Relaxed structures from a DFT study of S at the Σ9 (221)[1-10] symmetric tilt grain boundary in fcc Cu

They can include metastable forms and reference structures, such as a clean host or a free molecule. Learned potentials proposed many of the starting structures, and made any amorphous part.

A periodic cell (Cu159S), relaxed in r2SCAN with the first 24 atoms held:
160
Lattice="5.0567 7.5851 0 -5.0567 7.5851 0 0 0 24.3459" pbc="T T T"
Cu 0 0.867 0.545
Cu -2.528 8.452 0.545
Cu 0 8.452 0.545
Cu 2.528 8.452 0.545
Cu -1.264 2.915 1.049
Cu 1.264 2.915 1.049
Cu -1.264 10.5 1.049
Cu 1.264 10.5 1.049
Cu -2.529 5.087 1.557
Cu 0 5.087 1.557
Cu 2.529 5.087 1.557
Cu 0 12.672 1.557
Cu -3.793 8.88 22.789
Cu -1.264 8.88 22.789
Cu 1.264 8.88 22.789
Cu 3.793 8.88 22.789
Cu -2.529 6.708 23.297
Cu 0 6.707 23.297
Cu 2.529 6.708 23.297
Cu 0 14.293 23.297
Cu -1.264 4.66 23.801
Cu 1.264 4.66 23.801
Cu -1.264 12.245 23.801
Cu 1.264 12.245 23.801
Cu -3.789 7.138 2.215
Cu -1.261 7.137 2.215
Cu 1.269 7.138 2.21
Cu 3.796 7.138 2.208
Cu 0.01 1.669 2.854
Cu -2.521 9.254 2.857
Cu 0.005 9.253 2.855
Cu 2.535 9.255 2.853
Cu -1.255 3.803 3.379
Cu 1.271 3.798 3.384
Cu -1.257 11.383 3.384
Cu 1.271 11.388 3.379
Cu -2.518 5.893 3.987
Cu 0.009 5.891 3.981
Cu 2.539 5.89 3.977
Cu 0.009 13.475 3.98
Cu -3.777 7.983 4.618
Cu -1.255 7.983 4.618
Cu 1.27 7.981 4.607
Cu 3.811 7.98 4.605
Cu 0.017 2.525 5.185
Cu -2.515 10.105 5.19
Cu 0.01 10.112 5.185
Cu 2.543 10.113 5.178
Cu -1.249 4.63 5.766
Cu 1.279 4.63 5.771
Cu -1.248 12.215 5.77
Cu 1.281 12.214 5.766
Cu 2.547 6.696 6.344
Cu -2.509 6.712 6.401
Cu -0.003 6.708 6.386
Cu 0.041 14.291 6.384
Cu 1.255 8.856 6.947
Cu 3.841 8.855 6.946
Cu -3.77 8.819 6.983
Cu -1.249 8.822 6.984
Cu 2.55 10.986 7.547
Cu 0.026 3.373 7.552
Cu -2.509 10.951 7.552
Cu 0.016 10.959 7.552
Cu 1.282 5.438 8.199
Cu -1.238 5.462 8.194
Cu -1.236 13.024 8.199
Cu 1.285 13.047 8.193
S 2.551 7.615 8.565
Cu -5.022 7.533 8.811
Cu -2.504 7.542 8.795
Cu 0.011 7.537 8.811
Cu -1.223 2.124 9.321
Cu 1.288 2.081 9.317
Cu -1.236 9.668 9.319
Cu 1.275 9.709 9.323
Cu -2.498 4.209 9.973
Cu 0.024 4.199 9.964
Cu 2.557 4.173 9.964
Cu 0.035 11.785 9.965
Cu -3.761 6.263 10.636
Cu -1.235 6.265 10.636
Cu 1.274 6.181 10.718
Cu 3.841 6.18 10.719
Cu 0.037 0.847 11.14
Cu -2.494 8.445 11.13
Cu 0.034 8.433 11.143
Cu 2.563 8.404 11.092
Cu -1.241 2.875 11.647
Cu 1.292 2.896 11.645
Cu -1.224 10.483 11.646
Cu 1.31 10.459 11.648
Cu -2.505 6.713 12.733
Cu 0.013 6.724 12.752
Cu 2.55 6.737 12.752
Cu 0.033 14.311 12.752
Cu -1.241 4.659 13.213
Cu 1.286 4.67 13.219
Cu 1.285 12.244 13.214
Cu -1.242 12.257 13.22
Cu -2.502 10.088 13.746
Cu 0.028 2.502 13.753
Cu 0.026 10.088 13.753
Cu 2.555 10.089 13.765
Cu -3.766 8.032 14.407
Cu -1.245 8.031 14.407
Cu 1.284 8.034 14.42
Cu 3.818 8.033 14.42
Cu -2.508 5.904 15.039
Cu 0.019 5.906 15.043
Cu 2.548 5.908 15.045
Cu 0.02 13.49 15.044
Cu -1.243 3.777 15.57
Cu 1.286 3.778 15.568
Cu -1.247 11.363 15.568
Cu 1.284 11.362 15.571
Cu 0.022 1.686 16.18
Cu -2.509 9.27 16.176
Cu 0.017 9.271 16.179
Cu 2.547 9.271 16.185
Cu -3.776 7.176 16.802
Cu -1.249 7.176 16.803
Cu 1.279 7.175 16.807
Cu 3.809 7.174 16.807
Cu -2.513 5.049 17.372
Cu 0.015 5.05 17.373
Cu 2.543 5.05 17.378
Cu 0.014 12.634 17.373
Cu -1.249 2.942 17.959
Cu 1.28 2.942 17.957
Cu -1.25 10.527 17.956
Cu 1.279 10.527 17.959
Cu 0.012 0.854 18.581
Cu -2.517 8.438 18.58
Cu 0.011 8.439 18.58
Cu 2.54 8.437 18.582
Cu -3.781 6.329 19.16
Cu -1.253 6.33 19.16
Cu 1.274 6.33 19.164
Cu 3.804 6.33 19.164
Cu -2.518 4.203 19.732
Cu 0.01 4.202 19.731
Cu 2.538 4.201 19.733
Cu 0.01 11.787 19.731
Cu -1.257 2.11 20.364
Cu 1.271 2.11 20.362
Cu -1.257 9.695 20.362
Cu 1.272 9.696 20.362
Cu 0.007 0.018 20.965
Cu -2.522 7.603 20.965
Cu 0.006 7.604 20.965
Cu 2.535 7.603 20.967
Cu -1.258 5.468 21.489
Cu 1.269 5.468 21.49
Cu -1.259 13.052 21.491
Cu 1.27 13.053 21.49
Cu 0.003 3.349 22.133
Cu -2.526 10.934 22.133
Cu 0.003 10.934 22.132
Cu 2.531 10.935 22.133

A periodic cell (Cu159S), relaxed in r2SCAN with the first 24 atoms held:
160
Lattice="5.0567 7.5851 0 -5.0567 7.5851 0 0 0 24.3459" pbc="T T T"
Cu 0 0.867 0.545
Cu -2.528 8.452 0.545
Cu 0 8.452 0.545
Cu 2.528 8.452 0.545
Cu -1.264 2.915 1.049
Cu 1.264 2.915 1.049
Cu -1.264 10.5 1.049
Cu 1.264 10.5 1.049
Cu -2.529 5.087 1.557
Cu 0 5.087 1.557
Cu 2.529 5.087 1.557
Cu 0 12.672 1.557
Cu -3.793 8.88 22.789
Cu -1.264 8.88 22.789
Cu 1.264 8.88 22.789
Cu 3.793 8.88 22.789
Cu -2.529 6.708 23.297
Cu 0 6.707 23.297
Cu 2.529 6.708 23.297
Cu 0 14.293 23.297
Cu -1.264 4.66 23.801
Cu 1.264 4.66 23.801
Cu -1.264 12.245 23.801
Cu 1.264 12.245 23.801
Cu -3.789 7.141 2.212
Cu -1.261 7.142 2.22
Cu 1.266 7.14 2.212
Cu 3.796 7.141 2.214
Cu 0.007 1.674 2.857
Cu -2.52 9.261 2.857
Cu 0.005 9.26 2.857
Cu 2.535 9.259 2.856
Cu -1.257 3.812 3.381
Cu 1.272 3.809 3.385
Cu -1.257 11.394 3.387
Cu 1.271 11.393 3.385
Cu -2.521 5.899 3.988
Cu 0.009 5.9 3.988
Cu 2.538 5.901 3.985
Cu 0.008 13.485 3.985
Cu -3.782 7.992 4.61
Cu -1.252 7.992 4.617
Cu 1.277 7.992 4.609
Cu 3.805 7.994 4.617
Cu 0.011 2.538 5.186
Cu -2.518 10.119 5.193
Cu 0.016 10.118 5.193
Cu 2.546 10.124 5.186
Cu -1.25 4.645 5.771
Cu 1.277 4.648 5.769
Cu -1.249 12.228 5.776
Cu 1.28 12.232 5.77
Cu -2.513 6.737 6.399
Cu 0.019 6.737 6.397
Cu 2.548 6.736 6.39
Cu 0.016 14.321 6.391
Cu -3.79 8.839 6.969
Cu -1.245 8.83 6.959
Cu 1.299 8.837 6.967
Cu 3.812 8.842 6.978
Cu 0.018 3.388 7.549
Cu -2.522 10.984 7.543
Cu 0.033 10.984 7.543
Cu 2.55 10.971 7.55
Cu -1.243 5.486 8.18
Cu 1.288 5.484 8.179
Cu -1.242 13.091 8.181
Cu 1.284 13.068 8.18
Cu -5.033 7.581 8.79
Cu -2.52 7.552 8.795
Cu 0.037 7.553 8.795
Cu 2.551 7.579 8.789
Cu -1.24 2.121 9.316
Cu 1.264 2.125 9.323
Cu 1.313 9.707 9.324
S -1.229 9.689 9.354
Cu -2.5 4.241 9.948
Cu 0.024 4.241 9.948
Cu 2.534 4.29 9.982
Cu 0.048 11.875 9.983
Cu -3.759 6.306 10.62
Cu -1.238 6.276 10.636
Cu 1.283 6.304 10.622
Cu 3.819 6.306 10.623
Cu 0.028 0.883 11.137
Cu 2.569 8.466 11.139
Cu -2.526 8.449 11.204
Cu 0.063 8.447 11.211
Cu -1.233 2.936 11.63
Cu 1.266 2.944 11.642
Cu -1.234 10.512 11.614
Cu 1.326 10.529 11.641
Cu -2.509 6.68 12.734
Cu 0.012 6.676 12.736
Cu 2.545 6.709 12.725
Cu 0.015 14.295 12.723
Cu 1.288 4.658 13.249
Cu -1.249 12.239 13.212
Cu 1.272 12.244 13.245
Cu -1.25 4.642 13.254
Cu 0.018 2.477 13.745
Cu -2.507 10.062 13.713
Cu 0.022 10.061 13.713
Cu 2.554 10.062 13.744
Cu -3.774 8.01 14.399
Cu -1.247 8.011 14.39
Cu 1.279 8.008 14.4
Cu 3.809 8.01 14.399
Cu -2.515 5.894 15.049
Cu 2.547 5.896 15.041
Cu 0.011 13.481 15.039
Cu 0.015 5.893 15.051
Cu -1.249 3.757 15.579
Cu 1.282 3.756 15.566
Cu -1.248 11.344 15.552
Cu 1.278 11.341 15.564
Cu 0.015 1.665 16.17
Cu -2.512 9.255 16.16
Cu 0.011 9.255 16.161
Cu 2.542 9.25 16.171
Cu -3.782 7.163 16.802
Cu -1.254 7.165 16.8
Cu 1.276 7.163 16.803
Cu 3.804 7.164 16.802
Cu -2.518 5.037 17.375
Cu 0.012 5.037 17.375
Cu 2.54 5.035 17.368
Cu 0.012 12.62 17.367
Cu -1.254 10.516 17.946
Cu -1.254 2.926 17.955
Cu 1.275 2.927 17.95
Cu 1.275 10.512 17.95
Cu 0.009 0.843 18.579
Cu -2.521 8.43 18.574
Cu 0.008 8.429 18.574
Cu 2.537 8.427 18.58
Cu -3.785 6.322 19.16
Cu -1.257 6.324 19.161
Cu 1.274 6.322 19.16
Cu 3.801 6.32 19.157
Cu -2.522 4.194 19.729
Cu 0.007 4.194 19.729
Cu 2.536 4.193 19.726
Cu 0.008 11.778 19.726
Cu -1.26 2.103 20.361
Cu 1.269 2.104 20.36
Cu -1.26 9.69 20.357
Cu 1.268 9.688 20.361
Cu 0.004 0.013 20.964
Cu -2.525 7.6 20.962
Cu 0.004 7.6 20.963
Cu 2.534 7.598 20.965
Cu -1.261 5.463 21.488
Cu 1.268 5.463 21.488
Cu -1.26 13.048 21.486
Cu 1.268 13.048 21.488
Cu 0.002 3.347 22.131
Cu -2.526 10.933 22.13
Cu 0.001 10.933 22.13
Cu 2.53 10.932 22.131

A slab (Cu160S), relaxed in r2SCAN with the first 24 atoms held:
161
Lattice="5.0567 7.5851 0 -5.0567 7.5851 0 0 0 36.21" pbc="T T F"
Cu -3.795 8.882 16.549
Cu -1.267 8.882 16.549
Cu 1.262 8.882 16.549
Cu 3.79 8.882 16.549
Cu -2.531 6.708 17.066
Cu -0.002 6.707 17.066
Cu 2.526 6.708 17.066
Cu -0.002 14.293 17.066
Cu -1.267 4.665 17.564
Cu 1.262 4.665 17.564
Cu -1.267 12.25 17.564
Cu 1.262 12.25 17.564
Cu -0.002 0.872 18.65
Cu -2.531 8.457 18.65
Cu -0.002 8.457 18.65
Cu 2.526 8.457 18.65
Cu -1.267 2.915 19.148
Cu 1.262 2.915 19.148
Cu -1.267 10.5 19.148
Cu 1.262 10.5 19.148
Cu -2.531 5.089 19.665
Cu -0.002 5.089 19.665
Cu 2.526 5.089 19.665
Cu -0.002 12.674 19.665
S -3.789 8.655 5.97
Cu -2.494 6.791 6.438
Cu -0.027 14.377 6.437
Cu 0.016 6.72 6.487
Cu 2.521 6.719 6.486
Cu 1.267 4.642 6.98
Cu -1.279 4.674 6.974
Cu -1.243 12.259 6.974
Cu 1.268 12.26 6.992
Cu -0.019 2.515 7.423
Cu -2.503 10.101 7.422
Cu 0.014 10.149 7.538
Cu 2.521 10.149 7.537
Cu 1.268 8.075 8.113
Cu -3.789 8.035 8.237
Cu -1.219 8.052 8.165
Cu 3.756 8.051 8.165
Cu -2.517 5.913 8.766
Cu 0.01 5.91 8.768
Cu 2.525 5.91 8.768
Cu -0.005 13.498 8.766
Cu -1.234 3.757 9.297
Cu 1.267 3.756 9.296
Cu -1.288 11.342 9.298
Cu 1.267 11.378 9.34
Cu -0.002 1.687 9.946
Cu -2.52 9.273 9.947
Cu 0.007 9.275 9.94
Cu 2.528 9.276 9.938
Cu -3.791 7.167 10.546
Cu -1.263 7.17 10.541
Cu 1.266 7.174 10.533
Cu 3.795 7.17 10.54
Cu -2.517 5.041 11.11
Cu 0.001 5.048 11.105
Cu 2.53 5.048 11.105
Cu -0.01 12.626 11.11
Cu -1.264 2.943 11.719
Cu 1.265 2.948 11.713
Cu -1.262 10.528 11.719
Cu 1.266 10.528 11.714
Cu 0 0.847 12.34
Cu -2.526 8.432 12.34
Cu 0 8.432 12.33
Cu 2.53 8.432 12.33
Cu -3.791 6.321 12.9
Cu -1.264 6.326 12.908
Cu 1.266 6.324 12.905
Cu 3.795 6.326 12.909
Cu -2.531 4.203 13.487
Cu -0.001 4.206 13.484
Cu 2.53 4.206 13.484
Cu 0.002 11.788 13.487
Cu -1.265 2.109 14.122
Cu 1.264 2.109 14.117
Cu -1.263 9.693 14.123
Cu 1.264 9.692 14.118
Cu 0 0.014 14.722
Cu -2.53 7.599 14.722
Cu -0.001 7.599 14.719
Cu 2.528 7.6 14.719
Cu -1.266 5.469 15.246
Cu 1.263 5.47 15.247
Cu -1.265 13.055 15.246
Cu 1.263 13.057 15.247
Cu 0 3.353 15.889
Cu -2.53 10.938 15.889
Cu 0 10.938 15.89
Cu 2.527 10.939 15.89
Cu -3.794 7.145 20.325
Cu -1.265 7.145 20.325
Cu 1.263 7.145 20.325
Cu 3.792 7.145 20.325
Cu -0.001 1.678 20.967
Cu -2.53 9.263 20.968
Cu -0.002 9.263 20.967
Cu 2.527 9.264 20.968
Cu -1.265 3.809 21.492
Cu 1.263 3.81 21.493
Cu -1.265 11.395 21.493
Cu 1.263 11.395 21.494
Cu -2.529 5.901 22.097
Cu 0 5.901 22.097
Cu 2.528 5.901 22.097
Cu -0.001 13.486 22.097
Cu -3.794 7.996 22.728
Cu -1.265 7.996 22.728
Cu 1.264 7.996 22.727
Cu 3.792 7.996 22.728
Cu 0 2.537 23.303
Cu -2.529 10.122 23.303
Cu 0 10.122 23.303
Cu 2.528 10.122 23.303
Cu -1.265 4.64 23.884
Cu 1.263 4.64 23.885
Cu -1.265 12.226 23.884
Cu 1.263 12.226 23.884
Cu -2.529 6.733 24.503
Cu 0 6.733 24.503
Cu 2.528 6.733 24.503
Cu 0 14.318 24.503
Cu -3.793 8.848 25.093
Cu -1.265 8.847 25.093
Cu 1.264 8.847 25.093
Cu 3.792 8.848 25.093
Cu 0 3.382 25.678
Cu -2.528 10.967 25.678
Cu 0 10.967 25.677
Cu 2.529 10.967 25.677
Cu -1.263 5.468 26.286
Cu 1.265 5.468 26.287
Cu -1.263 13.053 26.286
Cu 1.265 13.054 26.287
Cu -2.528 7.577 26.875
Cu 0.001 7.577 26.875
Cu 2.529 7.577 26.875
Cu 0.001 15.162 26.876
Cu -1.263 2.126 27.439
Cu 1.265 2.126 27.44
Cu -1.263 9.711 27.439
Cu 1.266 9.711 27.439
Cu -2.527 4.263 28.107
Cu 0.001 4.263 28.107
Cu 2.529 4.263 28.107
Cu 0.001 11.848 28.107
Cu -3.792 6.336 28.67
Cu -1.263 6.337 28.668
Cu 1.265 6.337 28.67
Cu 3.794 6.336 28.669
Cu 0.001 0.837 29.223
Cu -2.528 8.422 29.223
Cu 0.001 8.422 29.222
Cu 2.529 8.422 29.222
Cu -1.263 2.908 29.733
Cu 1.265 2.909 29.734
Cu -1.264 10.493 29.733
Cu 1.265 10.494 29.733

A slab (Cu159S), relaxed in r2SCAN with the first 24 atoms held:
160
Lattice="5.0567 7.5851 0 -5.0567 7.5851 0 0 0 36.21" pbc="T T F"
Cu -3.795 8.882 16.549
Cu -1.267 8.882 16.549
Cu 1.262 8.882 16.549
Cu 3.79 8.882 16.549
Cu -2.531 6.708 17.066
Cu -0.002 6.707 17.066
Cu 2.526 6.708 17.066
Cu -0.002 14.293 17.066
Cu -1.267 4.665 17.564
Cu 1.262 4.665 17.564
Cu -1.267 12.25 17.564
Cu 1.262 12.25 17.564
Cu -0.002 0.872 18.65
Cu -2.531 8.457 18.65
Cu -0.002 8.457 18.65
Cu 2.526 8.457 18.65
Cu -1.267 2.915 19.148
Cu 1.262 2.915 19.148
Cu -1.267 10.5 19.148
Cu 1.262 10.5 19.148
Cu -2.531 5.089 19.665
Cu -0.002 5.089 19.665
Cu 2.526 5.089 19.665
Cu -0.002 12.674 19.665
Cu -2.526 6.703 6.481
Cu 0.003 6.703 6.48
Cu 2.531 6.702 6.479
Cu 0.003 14.287 6.48
Cu -1.261 4.632 6.992
Cu 1.267 4.632 6.991
Cu -1.262 12.216 6.991
Cu 1.267 12.217 6.992
Cu 0.003 2.546 7.545
Cu -2.525 10.131 7.544
Cu 0.003 10.131 7.545
Cu 2.531 10.131 7.545
Cu -3.79 8.057 8.107
Cu -1.261 8.057 8.107
Cu 1.267 8.057 8.107
Cu 3.796 8.057 8.107
Cu -2.525 5.92 8.775
Cu 0.004 5.92 8.774
Cu 2.532 5.92 8.774
Cu 0.003 13.505 8.775
Cu -1.261 3.786 9.339
Cu 1.267 3.786 9.338
Cu -1.261 11.371 9.338
Cu 1.267 11.371 9.339
Cu 0.003 1.677 9.927
Cu -2.526 9.262 9.927
Cu 0.003 9.263 9.928
Cu 2.531 9.262 9.927
Cu -3.79 7.176 10.537
Cu -1.262 7.176 10.536
Cu 1.266 7.176 10.536
Cu 3.795 7.176 10.537
Cu -2.527 5.057 11.122
Cu 0.001 5.057 11.122
Cu 2.53 5.056 11.121
Cu 0.001 12.642 11.121
Cu -1.263 2.942 11.711
Cu 1.265 2.942 11.711
Cu -1.263 10.527 11.71
Cu 1.265 10.527 11.711
Cu 0.001 0.849 12.329
Cu -2.527 8.434 12.33
Cu 0 8.434 12.33
Cu 2.529 8.434 12.329
Cu -3.792 6.331 12.912
Cu -1.263 6.331 12.912
Cu 1.265 6.331 12.911
Cu 3.794 6.331 12.911
Cu -2.528 4.204 13.488
Cu 0 4.204 13.487
Cu 2.528 4.204 13.486
Cu 0 11.789 13.487
Cu -1.264 2.109 14.117
Cu 1.264 2.11 14.117
Cu -1.264 9.695 14.117
Cu 1.265 9.695 14.118
Cu 0 0.018 14.72
Cu -2.529 7.604 14.722
Cu 0 7.604 14.722
Cu 2.529 7.603 14.72
Cu -1.266 5.472 15.247
Cu 1.263 5.471 15.246
Cu -1.265 13.056 15.246
Cu 1.263 13.056 15.247
Cu -0.001 3.353 15.89
Cu -2.53 10.938 15.89
Cu -0.001 10.938 15.89
Cu 2.528 10.938 15.89
Cu -3.794 7.145 20.325
Cu -1.266 7.147 20.33
Cu 1.261 7.145 20.326
Cu 3.79 7.144 20.323
Cu -0.001 1.676 20.966
Cu -2.529 9.261 20.968
Cu -0.002 9.26 20.967
Cu 2.527 9.26 20.967
Cu -1.266 3.807 21.491
Cu 1.261 3.809 21.49
Cu -1.265 11.396 21.49
Cu 1.265 11.393 21.49
Cu -2.53 5.901 22.098
Cu -0.002 5.902 22.097
Cu 2.525 5.902 22.095
Cu 0 13.487 22.095
Cu -3.79 7.995 22.73
Cu -1.265 7.995 22.745
Cu 1.26 7.995 22.73
Cu 3.792 7.994 22.726
Cu 0.001 2.535 23.301
Cu -2.527 10.124 23.299
Cu -0.002 10.123 23.3
Cu 2.528 10.12 23.301
Cu -1.265 4.64 23.877
Cu 1.264 4.639 23.882
Cu -1.265 12.228 23.883
Cu 1.262 12.224 23.882
Cu -2.532 6.727 24.514
Cu 0.002 6.728 24.514
Cu 2.527 6.732 24.5
Cu 0.001 14.316 24.499
Cu -3.789 8.847 25.091
Cu 1.26 8.848 25.09
Cu 3.793 8.847 25.09
Cu -1.265 8.852 25.111
Cu -0.001 3.383 25.67
Cu -2.529 10.965 25.678
Cu 0 10.965 25.678
Cu 2.53 10.968 25.669
Cu -1.264 5.458 26.284
Cu 1.272 5.46 26.292
Cu 1.257 13.044 26.293
Cu -1.263 13.05 26.286
Cu -5.054 7.58 26.865
Cu -2.526 7.581 26.884
Cu -0.002 7.581 26.884
Cu 2.526 7.58 26.865
Cu -1.264 2.127 27.427
Cu 1.253 2.127 27.431
Cu 1.276 9.712 27.431
Cu -1.264 9.74 27.452
Cu -2.539 4.252 28.108
Cu 0.011 4.253 28.107
Cu 2.536 4.273 28.111
Cu -0.008 11.857 28.113
Cu 3.793 6.376 28.641
Cu -3.787 6.344 28.67
Cu -1.263 6.315 28.658
Cu 1.261 6.345 28.669
Cu 0.006 0.851 29.209
Cu -2.534 8.402 29.234
Cu 0.009 8.4 29.233
Cu 2.527 8.436 29.207
Cu -1.263 2.913 29.727
Cu 1.277 2.921 29.757
S -1.258 10.311 29.837
Cu 1.254 10.507 29.758

A slab (Cu160S), relaxed in r2SCAN with the first 24 atoms held:
161
Lattice="5.0567 7.5851 0 -5.0567 7.5851 0 0 0 36.21" pbc="T T F"
Cu -3.795 8.882 16.549
Cu -1.267 8.882 16.549
Cu 1.262 8.882 16.549
Cu 3.79 8.882 16.549
Cu -2.531 6.708 17.066
Cu -0.002 6.707 17.066
Cu 2.526 6.708 17.066
Cu -0.002 14.293 17.066
Cu -1.267 4.665 17.564
Cu 1.262 4.665 17.564
Cu -1.267 12.25 17.564
Cu 1.262 12.25 17.564
Cu -0.002 0.872 18.65
Cu -2.531 8.457 18.65
Cu -0.002 8.457 18.65
Cu 2.526 8.457 18.65
Cu -1.267 2.915 19.148
Cu 1.262 2.915 19.148
Cu -1.267 10.5 19.148
Cu 1.262 10.5 19.148
Cu -2.531 5.089 19.665
Cu -0.002 5.089 19.665
Cu 2.526 5.089 19.665
Cu -0.002 12.674 19.665
S 1.269 5.753 5.03
Cu -0.079 6.797 6.4
Cu 2.612 6.801 6.4
Cu -2.555 6.723 6.498
Cu 0.031 14.31 6.498
Cu 1.266 4.561 6.906
Cu -1.282 4.632 6.998
Cu -1.243 12.219 6.997
Cu 1.266 12.211 6.992
Cu 0.002 10.118 7.548
Cu 2.529 10.118 7.549
Cu -0.008 2.524 7.559
Cu -2.517 10.11 7.56
Cu -1.261 8.046 8.123
Cu 3.794 8.046 8.125
Cu -3.79 8.061 8.142
Cu 1.265 8.05 8.123
Cu 0.009 5.927 8.74
Cu 2.523 5.928 8.739
Cu -2.52 5.916 8.776
Cu -0.003 13.501 8.775
Cu -1.257 3.787 9.33
Cu 1.266 3.804 9.292
Cu -1.267 11.373 9.329
Cu 1.266 11.366 9.34
Cu 0.003 1.68 9.945
Cu -2.526 9.265 9.944
Cu 0.002 9.264 9.934
Cu 2.532 9.264 9.934
Cu -3.791 7.172 10.536
Cu -1.261 7.172 10.542
Cu 1.266 7.171 10.535
Cu 3.792 7.172 10.542
Cu -2.527 5.055 11.12
Cu 0.002 5.055 11.107
Cu 2.527 5.055 11.107
Cu 0 12.64 11.12
Cu -1.263 2.945 11.709
Cu 1.266 2.95 11.703
Cu -1.263 10.53 11.708
Cu 1.265 10.527 11.715
Cu 0.003 0.849 12.333
Cu -2.531 8.434 12.333
Cu 0 8.434 12.332
Cu 2.528 8.433 12.332
Cu -3.791 6.329 12.913
Cu -1.262 6.329 12.91
Cu 1.265 6.327 12.906
Cu 3.792 6.328 12.91
Cu -2.528 4.204 13.486
Cu 0 4.205 13.483
Cu 2.529 4.205 13.482
Cu 0.001 11.789 13.486
Cu -1.263 2.11 14.115
Cu 1.263 2.111 14.116
Cu -1.267 9.695 14.115
Cu 1.264 9.693 14.12
Cu -0.001 0.017 14.722
Cu -2.529 7.603 14.723
Cu 0 7.602 14.722
Cu 2.527 7.601 14.721
Cu -1.266 5.471 15.247
Cu 1.264 5.47 15.246
Cu -1.264 13.056 15.246
Cu 1.264 13.056 15.247
Cu -0.001 3.353 15.889
Cu -2.53 10.939 15.888
Cu -0.002 10.938 15.889
Cu 2.528 10.938 15.89
Cu -3.793 7.144 20.325
Cu -1.265 7.145 20.325
Cu 1.264 7.145 20.325
Cu 3.792 7.145 20.325
Cu -0.001 1.678 20.968
Cu -2.529 9.263 20.968
Cu 0 9.263 20.968
Cu 2.527 9.263 20.968
Cu -1.264 3.81 21.494
Cu 1.264 3.81 21.493
Cu -1.265 11.395 21.494
Cu 1.264 11.395 21.493
Cu -2.528 5.901 22.098
Cu 0 5.901 22.098
Cu 2.529 5.901 22.098
Cu 0 13.486 22.098
Cu -3.792 7.995 22.729
Cu -1.264 7.995 22.729
Cu 1.264 7.995 22.729
Cu 3.793 7.995 22.728
Cu 0.001 2.537 23.304
Cu -2.527 10.122 23.304
Cu 0.001 10.122 23.304
Cu 2.529 10.122 23.304
Cu -1.263 4.64 23.886
Cu 1.265 4.64 23.885
Cu -1.264 12.225 23.886
Cu 1.265 12.226 23.885
Cu -2.527 6.733 24.504
Cu 0.001 6.732 24.505
Cu 2.529 6.732 24.505
Cu 0.001 14.318 24.504
Cu -3.791 8.847 25.095
Cu -1.263 8.847 25.094
Cu 1.266 8.847 25.094
Cu 3.794 8.847 25.094
Cu 0.003 3.381 25.68
Cu -2.526 10.967 25.68
Cu 0.002 10.967 25.679
Cu 2.531 10.967 25.678
Cu -1.261 5.468 26.289
Cu 1.268 5.468 26.289
Cu -1.261 13.053 26.289
Cu 1.268 13.053 26.288
Cu -2.525 7.577 26.878
Cu 0.004 7.577 26.877
Cu 2.531 7.576 26.877
Cu 0.003 15.162 26.877
Cu -1.261 2.125 27.441
Cu 1.268 2.126 27.442
Cu -1.26 9.71 27.442
Cu 1.268 9.71 27.441
Cu -2.525 4.262 28.109
Cu 0.004 4.262 28.11
Cu 2.532 4.262 28.11
Cu 0.003 11.847 28.109
Cu -3.789 6.336 28.671
Cu -1.261 6.336 28.672
Cu 1.268 6.336 28.672
Cu 3.796 6.336 28.672
Cu 0.003 0.837 29.225
Cu -2.525 8.422 29.226
Cu 0.003 8.422 29.226
Cu 2.531 8.421 29.225
Cu -1.261 2.908 29.736
Cu 1.267 2.908 29.738
Cu -1.261 10.493 29.738
Cu 1.267 10.492 29.736
